Relaxed structures from a DFT study of cyclo[CCCHCHCH] adsorbed on Ni/Si-terminated NiSi(111) precovered with 13.0 Si per nm²

They can include metastable forms and reference structures, such as a clean host or a free molecule. Learned potentials proposed many of the starting structures, and made any amorphous part.

A slab (C5H3Ni42Si63), relaxed in rev-vdW-DF2 with the first 51 atoms held:
113
Lattice="12.2077 0 0 -3.6401 9.4845 0 0 0 27.5" pbc="T T F"
Si 10.925 0.632 6
Si 5.643 3.794 6
Si 0.36 6.955 6
Ni 10.224 2.833 6.214
Ni 4.942 5.995 6.214
Ni -0.341 9.156 6.214
Si 5.426 0.475 6.349
Si 0.144 3.637 6.349
Si 7.069 6.798 6.349
Si 1.746 1.488 6.425
Si 8.671 4.65 6.425
Si 3.389 7.811 6.425
Ni 3.874 2.291 6.56
Ni -1.409 5.453 6.56
Ni 5.516 8.614 6.56
Si 8.455 1.331 6.774
Si 3.172 4.492 6.774
Si -2.11 7.654 6.774
Ni 6.365 2.25 7.511
Ni 1.083 5.412 7.511
Ni 8.008 8.573 7.511
Ni -0.119 1.743 7.78
Ni 6.806 4.905 7.78
Ni 1.523 8.066 7.78
Si 9.998 2.662 8.517
Si 4.716 5.824 8.517
Si -0.567 8.985 8.517
Ni 2.372 1.702 8.731
Ni 9.297 4.863 8.731
Ni 4.015 8.025 8.731
Si 6.102 0.357 8.942
Si 4.499 2.505 8.866
Si 0.82 3.518 8.942
Si -0.783 5.667 8.866
Si 7.745 6.68 8.942
Si 6.142 8.828 8.866
Ni 8.229 1.16 9.077
Ni 2.947 4.321 9.077
Ni -2.336 7.483 9.077
Si 0.603 0.2 9.291
Si 7.528 3.361 9.291
Si 2.246 6.522 9.291
Ni 10.721 1.119 10.028
Ni 5.438 4.28 10.028
Ni 0.156 7.441 10.028
Ni 4.236 0.612 10.296
Ni -1.046 3.773 10.296
Ni 5.879 6.934 10.296
Si 2.147 1.531 11.033
Si 9.072 4.692 11.033
Si 3.789 7.854 11.033
Ni 6.685 0.58 11.318
Ni 1.404 3.731 11.283
Si 3.554 4.504 11.341
Ni 8.323 6.899 11.264
Si -1.732 7.646 11.345
Si 8.831 1.35 11.358
Si 5.191 2.389 11.476
Si -0.094 5.546 11.484
Si 6.789 8.71 11.482
Ni 2.024 6.325 11.646
Ni -3.282 9.474 11.613
Ni 7.306 3.177 11.651
Si -0.303 2.218 11.8
Si 6.621 5.388 11.767
Si 1.348 8.542 11.786
Ni 9.798 3.115 12.516
Ni 4.508 6.267 12.506
Ni -0.782 9.416 12.499
Ni 3.302 2.613 12.754
Ni -1.979 5.758 12.773
Ni 4.915 8.947 12.803
Si 1.306 3.363 13.691
Si 8.207 6.571 13.655
Si 6.57 0.204 13.822
Si 1.033 0.169 13.869
Si 9.5 1.199 13.883
Ni 5.787 2.498 13.921
Si 4.214 4.341 13.87
Si -1.034 7.467 13.862
Ni 7.378 8.81 13.921
Si 8.092 3.45 14.036
Ni 6.38 5.088 14.009
Ni 0.541 5.622 13.969
Si 2.8 6.534 14.049
Ni 1.106 8.214 14.037
Ni -0.508 1.877 14.079
Si 3.921 0.999 14.233
Si -1.363 4.166 14.308
Si 5.503 7.339 14.311
Si 6.466 1.641 15.94
Si 7.599 5.466 15.927
Si 8.06 7.815 15.913
Si 0.751 2.212 16.004
Si 1.171 4.56 15.961
Si -1.803 8.17 16.017
Si 10.945 0.707 16.092
Si 8.804 1.868 16.081
Si 5.682 3.944 16.053
Si 3.507 4.944 16.11
Si 0.269 6.873 16.065
Si 2.108 8.435 16.085
Si 4.095 7.207 16.248
Si 2.725 0.877 16.267
Si 9.508 4.113 16.29
C 5.482 0.517 17.19
C 4.087 0.967 17.534
C 6.216 0.567 18.474
H 7.262 0.286 18.591
C 4.076 1.262 18.881
H 3.208 1.622 19.435
C 5.374 1.026 19.452
H 5.64 1.184 20.495

A slab (C5H3Ni42Si63), relaxed in rev-vdW-DF2 with the first 51 atoms held:
113
Lattice="12.2077 0 0 -3.6401 9.4845 0 0 0 27.5" pbc="T T F"
Si 10.925 0.632 6
Si 5.643 3.794 6
Si 0.36 6.955 6
Ni 10.224 2.833 6.214
Ni 4.942 5.995 6.214
Ni -0.341 9.156 6.214
Si 5.426 0.475 6.349
Si 0.144 3.637 6.349
Si 7.069 6.798 6.349
Si 1.746 1.488 6.425
Si 8.671 4.65 6.425
Si 3.389 7.811 6.425
Ni 3.874 2.291 6.56
Ni -1.409 5.453 6.56
Ni 5.516 8.614 6.56
Si 8.455 1.331 6.774
Si 3.172 4.492 6.774
Si -2.11 7.654 6.774
Ni 6.365 2.25 7.511
Ni 1.083 5.412 7.511
Ni 8.008 8.573 7.511
Ni -0.119 1.743 7.78
Ni 6.806 4.905 7.78
Ni 1.523 8.066 7.78
Si 9.998 2.662 8.517
Si 4.716 5.824 8.517
Si -0.567 8.985 8.517
Ni 2.372 1.702 8.731
Ni 9.297 4.863 8.731
Ni 4.015 8.025 8.731
Si 6.102 0.357 8.942
Si 4.499 2.505 8.866
Si 0.82 3.518 8.942
Si -0.783 5.667 8.866
Si 7.745 6.68 8.942
Si 6.142 8.828 8.866
Ni 8.229 1.16 9.077
Ni 2.947 4.321 9.077
Ni -2.336 7.483 9.077
Si 0.603 0.2 9.291
Si 7.528 3.361 9.291
Si 2.246 6.522 9.291
Ni 10.721 1.119 10.028
Ni 5.438 4.28 10.028
Ni 0.156 7.441 10.028
Ni 4.236 0.612 10.296
Ni -1.046 3.773 10.296
Ni 5.879 6.934 10.296
Si 2.147 1.531 11.033
Si 9.072 4.692 11.033
Si 3.789 7.854 11.033
Ni 6.687 0.58 11.264
Ni 1.4 3.729 11.289
Si 3.549 4.507 11.35
Ni 8.339 6.9 11.281
Si 8.845 1.34 11.36
Si -1.727 7.659 11.355
Si 5.177 2.394 11.486
Si -0.114 5.542 11.479
Si 6.835 8.715 11.479
Ni 7.306 3.166 11.628
Ni 2.009 6.325 11.64
Ni 0.385 0.009 11.657
Si -0.321 2.218 11.798
Si 6.616 5.383 11.757
Si 1.346 8.55 11.761
Ni 9.765 3.088 12.547
Ni 4.508 6.286 12.523
Ni -0.771 9.427 12.513
Ni 4.946 8.951 12.745
Ni 3.302 2.616 12.808
Ni -1.988 5.745 12.797
Si 6.58 0.263 13.657
Si 1.284 3.383 13.689
Si 8.213 6.54 13.659
Ni 5.79 2.523 13.934
Si 4.217 4.371 13.887
Ni 0.472 5.619 13.927
Si 2.698 6.494 13.922
Si -1.058 7.493 13.882
Si 1.176 0.288 14.035
Si 9.469 1.15 13.968
Si 8.026 3.519 13.984
Ni 6.368 5.112 14.005
Ni 1.123 8.2 13.996
Ni 7.489 8.81 13.955
Ni -0.57 1.905 14.073
Si 3.942 0.995 14.287
Si -1.393 4.148 14.338
Si 5.588 7.379 14.265
Si 1.221 4.638 15.928
Si 8.254 7.681 15.915
Si 2.326 8.629 15.888
Si 6.252 1.526 15.969
Si 0.634 2.251 16.018
Si 7.505 5.422 15.998
Si 0.465 6.99 16.044
Si 11.137 0.459 16.071
Si 8.581 1.711 16.129
Si 5.569 3.927 16.061
Si 3.538 5.248 16.116
Si -1.653 8.063 16.138
Si 2.533 0.867 16.199
Si 9.322 3.942 16.196
Si 4.371 7.529 16.282
C 9.555 0.464 17.236
C 5.321 8.581 17.515
C 10.009 0.942 18.56
H 10.488 1.909 18.717
C 5.466 8.356 18.87
H 5.12 7.462 19.39
C 6.111 9.471 19.505
H 9.987 0.057 20.565
